Relaxed structures: P-43n Ag3PO4(110) on P63/m Ba4Ta2O9(10-10)

2 cells of Ag3PO4(110) on 1 of Ba4Ta2O9(10-10), with [001] along [1-210]; the film is strained by +1.5% and −3.0% in the plane and +1.6% along its normal. The learned potential PET-MAD placed the film on the substrate, for up to three pairs of terminations. DFT then relaxed up to 6 Å on each side of the interface, with the rest of the substrate held and the rest of the film rigid, and the same atoms of each slab alone.

The interface (72 Ag, 32 Ba, 168 O, 24 P and 16 Ta atoms), relaxed in r2SCAN+rVV10:
312
Lattice="6.0694 0 0 0 16.4172 0 0 0 64" pbc="T T F"
O 5.56 9.933 7.625
Ba 3.077 10.426 7.629
Ba 3.089 14.191 7.628
O 5.569 14.692 7.631
O 1.23 12.307 8.254
O 4.557 12.311 8.695
Ta 0.007 10.805 9.173
Ta 0.015 13.809 9.176
O 1.645 9.925 9.631
O 1.654 14.685 9.636
O 4.831 10.023 10.385
O 4.841 14.597 10.388
O 0.296 12.307 10.746
Ba 3.052 8.214 11.034
Ba 3.039 12.316 11.014
Ba 3.061 16.407 11.026
Ba 3.114 4.103 11.376
O 5.847 4.1 11.363
O 1.495 1.842 11.735
O 1.492 6.356 11.733
O 4.533 1.688 12.233
O 4.531 6.513 12.234
Ta 0.064 2.595 12.697
Ta 0.062 5.605 12.699
Ba 6.059 10.38 12.71
Ba 6.061 14.256 12.712
O 2.642 9.966 12.84
O 2.644 14.663 12.84
O 1.482 4.101 13.385
O 4.198 12.313 13.483
O 4.834 4.1 13.734
O 1.576 12.313 13.987
O 0.415 1.774 14.384
O 0.415 6.435 14.384
Ba 3.035 2.171 14.494
Ba 3.035 6.038 14.494
Ta 3.035 10.827 14.494
Ta 3.035 13.799 14.494
O 4.665 9.983 14.956
O 4.665 14.643 14.956
O 1.82 9.983 15.675
O 1.82 14.643 15.675
O 3.325 12.313 16.012
Ba 0 0 16.246
Ba 0 4.104 16.246
Ba 0 8.209 16.246
Ba 0 12.313 16.246
O 2.745 4.104 16.481
O 4.249 1.774 16.817
O 4.249 6.435 16.817
O 1.405 1.774 17.537
O 1.405 6.435 17.537
Ta 3.035 2.618 17.998
Ta 3.035 5.59 17.998
Ba 3.035 10.379 17.998
Ba 3.035 14.246 17.998
O 5.654 9.983 18.108
O 5.654 14.643 18.108
O 4.494 4.104 18.506
O 1.169 12.313 18.741
O 1.866 4.104 19.008
O 4.61 12.313 19.243
O 3.45 1.774 19.641
O 3.45 6.435 19.641
Ba 0 2.171 19.751
Ba 0 6.038 19.751
Ta 0 10.827 19.751
Ta 0 13.799 19.751
O 1.63 9.983 20.212
O 1.63 14.643 20.212
O 4.855 9.983 20.932
O 4.855 14.643 20.932
O 0.29 12.313 21.268
Ba 3.035 0 21.503
Ba 3.035 4.104 21.503
Ba 3.035 8.209 21.503
Ba 3.035 12.313 21.503
O 5.779 4.104 21.737
O 1.214 1.774 22.074
O 1.214 6.435 22.074
O 4.439 1.774 22.794
O 4.439 6.435 22.794
Ta 0 2.618 23.255
Ta 0 5.59 23.255
Ba 0 10.379 23.255
Ba 0 14.246 23.255
O 2.619 9.983 23.365
O 2.619 14.643 23.365
O 1.444 4.103 23.792
O 4.261 12.31 24.013
O 4.89 4.101 24.263
O 1.556 12.314 24.374
O 0.393 1.739 24.896
Ba 3.018 2.13 24.921
O 0.386 6.454 24.912
Ba 3.035 6.063 24.999
Ta 2.979 10.805 25.052
Ta 2.973 13.819 25.053
O 4.577 9.89 25.524
O 4.576 14.731 25.518
O 1.554 10.056 26.03
O 1.55 14.577 26.026
O 3.277 12.314 26.382
Ba 5.987 12.313 26.395
Ba 0.006 4.099 26.701
Ba 6.053 0 26.755
Ba 0.004 8.212 26.777
O 2.678 4.138 27.043
O 4.261 1.88 27.174
O 4.246 6.41 27.321
O 1.412 1.819 28.07
O 1.405 6.387 28.1
Ta 3.083 2.646 28.413
Ta 3.077 5.643 28.566
O 4.489 4.122 28.964
O 1.937 4.074 29.64
O 3.683 1.553 29.887
O 3.531 6.686 30.107
Ba 0.022 5.824 30.226
Ba 0.077 1.996 30.32
Ag 3.486 8.525 31.331
Ag 3.056 1.025 31.728
Ag 2.578 3.992 31.803
O 4.936 3.929 32.028
O 3.473 10.868 32.078
O 0.429 15.528 32.128
O 0.439 7.007 32.476
Ag 1.577 12.062 32.484
Ag 4.531 14.658 32.613
O 5.452 12.389 32.728
O 5.274 1.639 32.998
Ag 4.553 6.317 33.075
P 4.551 11.201 33.141
O 2.429 14.291 33.113
P 5.444 3.151 33.269
P 1.41 15.449 33.297
O 2.336 8.421 33.395
O 5.453 9.967 33.39
O 2.199 0.361 33.503
O 0.851 3.52 33.456
O 2.484 5.904 33.457
P 1.518 7.133 33.563
O 4.587 3.517 34.523
Ag 1.605 10.203 34.541
O 3.799 11.553 34.485
Ag 4.674 0.296 34.624
Ag 2.425 2.373 34.682
O 0.644 15.247 34.652
Ag 4.627 8.534 34.752
O 0.841 7.111 34.953
Ag 0.567 13.239 35.384
Ag 3.67 13.543 35.376
Ag 5.904 5.152 35.495
Ag 2.905 5.201 35.566
O 0.874 3.153 36.427
O 3.893 7.315 36.413
O 0.847 11.358 36.418
O 3.884 15.542 36.398
Ag 1.648 0.088 36.453
Ag 4.73 2.309 36.625
Ag 4.682 10.62 36.577
Ag 1.724 8.298 36.677
O 5.684 0.37 37.691
O 2.657 1.946 37.691
P 1.76 3.209 37.686
O 2.651 4.474 37.677
O 5.69 6.053 37.673
P 4.791 7.314 37.68
O 5.684 8.579 37.691
O 2.657 10.155 37.691
P 1.76 11.417 37.686
O 2.651 12.683 37.677
O 5.69 14.262 37.673
P 4.791 15.523 37.68
Ag 4.763 4.201 38.776
Ag 1.723 6.325 38.782
Ag 4.763 12.409 38.776
Ag 1.723 14.534 38.782
O 0.864 3.225 38.949
O 3.893 7.294 38.941
O 0.864 11.434 38.949
O 3.893 15.503 38.941
Ag 0.226 1.151 39.83
Ag 3.26 1.157 39.834
Ag 0.226 9.36 39.83
Ag 3.26 9.366 39.834
O 3.897 3.229 40.712
O 0.86 7.294 40.722
O 3.897 11.438 40.712
O 0.86 15.503 40.722
Ag 1.724 4.203 40.885
Ag 4.759 6.324 40.878
Ag 1.724 12.411 40.885
Ag 4.759 14.533 40.878
O 2.651 0.37 41.974
O 5.69 1.949 41.969
P 4.791 3.21 41.976
O 5.684 4.475 41.988
O 2.657 6.051 41.987
P 1.76 7.313 41.983
O 2.651 8.579 41.974
O 5.69 10.157 41.969
P 4.791 11.419 41.976
O 5.684 12.683 41.988
O 2.657 14.259 41.987
P 1.76 15.521 41.983
Ag 4.763 0.096 43.072
Ag 1.723 2.221 43.078
Ag 4.763 8.305 43.072
Ag 1.723 10.429 43.078
O 3.893 3.19 43.237
O 0.864 7.33 43.246
O 3.893 11.399 43.237
O 0.864 15.538 43.246
Ag 0.226 5.256 44.127
Ag 3.26 5.262 44.13
Ag 0.226 13.464 44.127
Ag 3.26 13.47 44.13
O 0.86 3.19 45.019
O 3.897 7.334 45.008
O 0.86 11.398 45.019
O 3.897 15.542 45.008
Ag 1.724 0.098 45.182
Ag 4.759 2.22 45.174
Ag 1.724 8.307 45.182
Ag 4.759 10.428 45.174
O 5.684 0.37 46.284
O 2.657 1.946 46.284
P 1.76 3.209 46.279
O 2.651 4.474 46.27
O 5.69 6.053 46.266
P 4.791 7.314 46.272
O 5.684 8.579 46.284
O 2.657 10.155 46.284
P 1.76 11.417 46.279
O 2.651 12.683 46.27
O 5.69 14.262 46.266
P 4.791 15.523 46.272
Ag 4.763 4.201 47.369
Ag 1.723 6.325 47.375
Ag 4.763 12.409 47.369
Ag 1.723 14.534 47.375
O 0.864 3.225 47.542
O 3.893 7.294 47.534
O 0.864 11.434 47.542
O 3.893 15.503 47.534
Ag 0.226 1.151 48.423
Ag 3.26 1.157 48.427
Ag 0.226 9.36 48.423
Ag 3.26 9.366 48.427
O 3.897 3.229 49.305
O 0.86 7.294 49.315
O 3.897 11.438 49.305
O 0.86 15.503 49.315
Ag 1.724 4.203 49.478
Ag 4.759 6.324 49.47
Ag 1.724 12.411 49.478
Ag 4.759 14.533 49.47
O 2.651 0.37 50.566
O 5.69 1.949 50.562
P 4.791 3.21 50.569
O 5.684 4.475 50.581
O 2.657 6.051 50.58
P 1.76 7.313 50.575
O 2.651 8.579 50.566
O 5.69 10.157 50.562
P 4.791 11.419 50.569
O 5.684 12.683 50.581
O 2.657 14.259 50.58
P 1.76 15.521 50.575
Ag 1.697 2.354 51.596
Ag 4.715 8.188 51.64
Ag 1.697 10.563 51.596
Ag 4.715 16.396 51.64
O 3.901 3.183 51.842
O 0.849 7.331 51.835
O 3.901 11.391 51.842
O 0.849 15.539 51.835
Ag 3.125 5.212 52.796
Ag 3.125 13.421 52.796
Ag 6.025 5.454 52.878
Ag 6.025 13.663 52.878
Ag 1.579 0.317 53.533
O 0.859 3.459 53.508
Ag 1.579 8.526 53.533
O 0.859 11.667 53.508
Ag 4.787 2 53.579
O 3.789 7.291 53.61
Ag 4.787 10.209 53.579
O 3.789 15.499 53.61
O 2.484 1.937 54.715
O 2.484 10.145 54.715
P 1.644 3.232 54.835
P 1.644 11.441 54.835
O 2.642 4.405 55.047
P 4.407 7.385 55.046
O 2.642 12.613 55.047
P 4.407 15.594 55.046
O 5.217 0.49 55.152
O 5.402 6.186 55.206
O 5.217 8.698 55.152
O 5.402 14.395 55.206
Ag 4.705 3.887 55.623
Ag 1.432 6.414 55.57
Ag 4.705 12.095 55.623
Ag 1.432 14.623 55.57
O 0.651 3.125 56.011
O 0.651 11.334 56.011
O 3.298 7.322 56.102
O 3.298 15.531 56.102
Ag 1.089 0.768 56.365
Ag 1.089 8.977 56.365

The strained slab of P-43n Ag3PO4(110) alone (72 Ag, 96 O and 24 P atoms), relaxed in r2SCAN+rVV10:
192
Lattice="6.0694 0 0 0 16.4172 0 0 0 38.4" pbc="T T F"
Ag 4.11 8.982 6.91
Ag 4.228 0.764 6.997
O 0.404 7.278 7.244
O 3.727 11.34 7.28
O 0.302 15.629 7.26
O 3.75 3.129 7.365
Ag 1.739 3.943 7.722
Ag 1.716 12.173 7.71
Ag 4.58 6.449 7.761
Ag 4.531 14.608 7.811
O 2.405 14.435 8.041
O 2.262 0.523 8.245
O 2.507 6.205 8.193
O 5.743 4.421 8.301
P 1.474 7.377 8.332
O 2.255 8.708 8.252
O 5.699 12.595 8.305
P 1.441 15.631 8.287
P 4.728 3.269 8.546
P 4.694 11.431 8.474
O 5.498 10.115 8.613
O 5.545 1.966 8.719
Ag 1.7 10.252 9.734
O 0.83 15.481 9.731
Ag 4.673 0.284 9.808
Ag 1.799 2.06 9.768
O 0.833 7.254 9.755
Ag 4.649 8.482 9.803
O 3.862 11.64 9.786
O 3.95 3.57 9.864
Ag 2.729 5.438 10.534
Ag 0.617 13.442 10.535
Ag 3.585 13.629 10.539
Ag 5.91 5.246 10.579
O 0.85 3.203 11.507
O 3.859 7.345 11.515
O 0.831 11.421 11.51
O 3.835 15.57 11.522
Ag 1.635 0.042 11.71
Ag 4.704 2.359 11.739
Ag 1.658 8.242 11.708
Ag 4.699 10.557 11.734
O 5.654 0.393 12.792
O 2.627 1.969 12.792
P 1.73 3.232 12.787
O 2.622 4.497 12.778
O 5.66 6.076 12.773
P 4.762 7.337 12.78
O 5.654 8.602 12.792
O 2.627 10.178 12.792
P 1.73 11.44 12.787
O 2.622 12.706 12.778
O 5.66 14.285 12.773
P 4.762 15.546 12.78
Ag 4.733 4.224 13.876
Ag 1.693 6.348 13.883
Ag 4.733 12.432 13.876
Ag 1.693 14.557 13.883
O 0.835 3.248 14.05
O 3.864 7.317 14.041
O 0.835 11.457 14.05
O 3.864 15.526 14.041
Ag 0.197 1.174 14.931
Ag 3.23 1.18 14.934
Ag 0.197 9.383 14.931
Ag 3.23 9.389 14.934
O 3.867 3.252 15.812
O 0.83 7.317 15.823
O 3.867 11.461 15.812
O 0.83 15.525 15.823
Ag 1.695 4.225 15.986
Ag 4.729 6.347 15.978
Ag 1.695 12.434 15.986
Ag 4.729 14.556 15.978
O 2.622 0.393 17.074
O 5.66 1.972 17.07
P 4.762 3.233 17.076
O 5.654 4.498 17.088
O 2.627 6.074 17.088
P 1.73 7.336 17.083
O 2.622 8.601 17.074
O 5.66 10.18 17.07
P 4.762 11.441 17.076
O 5.654 12.706 17.088
O 2.627 14.282 17.088
P 1.73 15.544 17.083
Ag 4.733 0.119 18.173
Ag 1.693 2.244 18.179
Ag 4.733 8.328 18.173
Ag 1.693 10.452 18.179
O 3.864 3.213 18.338
O 0.835 7.353 18.346
O 3.864 11.422 18.338
O 0.835 15.561 18.346
Ag 0.197 5.279 19.227
Ag 3.23 5.285 19.231
Ag 0.197 13.487 19.227
Ag 3.23 13.493 19.231
O 0.83 3.213 20.119
O 3.867 7.357 20.109
O 0.83 11.421 20.119
O 3.867 15.565 20.109
Ag 1.695 0.121 20.282
Ag 4.729 2.243 20.274
Ag 1.695 8.33 20.282
Ag 4.729 10.451 20.274
O 5.654 0.393 21.385
O 2.627 1.969 21.384
P 1.73 3.232 21.38
O 2.622 4.497 21.37
O 5.66 6.076 21.366
P 4.762 7.337 21.373
O 5.654 8.602 21.385
O 2.627 10.178 21.384
P 1.73 11.44 21.38
O 2.622 12.706 21.37
O 5.66 14.285 21.366
P 4.762 15.546 21.373
Ag 4.733 4.224 22.469
Ag 1.693 6.348 22.475
Ag 4.733 12.432 22.469
Ag 1.693 14.557 22.475
O 0.835 3.248 22.642
O 3.864 7.317 22.634
O 0.835 11.457 22.642
O 3.864 15.526 22.634
Ag 0.197 1.174 23.523
Ag 3.23 1.18 23.527
Ag 0.197 9.383 23.523
Ag 3.23 9.389 23.527
O 3.867 3.252 24.405
O 0.83 7.317 24.416
O 3.867 11.461 24.405
O 0.83 15.525 24.416
Ag 1.695 4.225 24.578
Ag 4.729 6.347 24.571
Ag 1.695 12.434 24.578
Ag 4.729 14.556 24.571
O 2.622 0.393 25.667
O 5.66 1.972 25.662
P 4.762 3.233 25.669
O 5.654 4.498 25.681
O 2.627 6.074 25.681
P 1.73 7.336 25.676
O 2.622 8.601 25.667
O 5.66 10.18 25.662
P 4.762 11.441 25.669
O 5.654 12.706 25.681
O 2.627 14.282 25.681
P 1.73 15.544 25.676
Ag 4.685 0.002 26.74
Ag 1.667 2.377 26.697
Ag 4.685 8.21 26.74
Ag 1.667 10.586 26.697
O 3.872 3.206 26.942
O 0.819 7.354 26.935
O 3.872 11.414 26.942
O 0.819 15.562 26.935
Ag 3.095 5.235 27.896
Ag 3.095 13.444 27.896
Ag 5.995 5.477 27.979
Ag 5.995 13.686 27.979
Ag 1.549 0.34 28.634
O 0.829 3.482 28.608
Ag 1.549 8.549 28.634
O 0.829 11.69 28.608
Ag 4.757 2.023 28.679
O 3.759 7.314 28.711
Ag 4.757 10.232 28.679
O 3.759 15.522 28.711
O 2.455 1.96 29.816
O 2.455 10.168 29.816
P 1.614 3.255 29.935
P 1.614 11.464 29.935
O 2.612 4.428 30.148
P 4.377 7.408 30.146
O 2.612 12.636 30.148
P 4.377 15.617 30.146
O 5.187 0.512 30.252
O 5.373 6.209 30.306
O 5.187 8.721 30.252
O 5.373 14.418 30.306
Ag 4.675 3.91 30.723
Ag 1.403 6.437 30.671
Ag 4.675 12.118 30.723
Ag 1.403 14.645 30.671
O 0.621 3.148 31.111
O 0.621 11.357 31.111
O 3.268 7.345 31.202
O 3.268 15.553 31.202
Ag 1.06 0.791 31.465
Ag 1.06 9 31.465
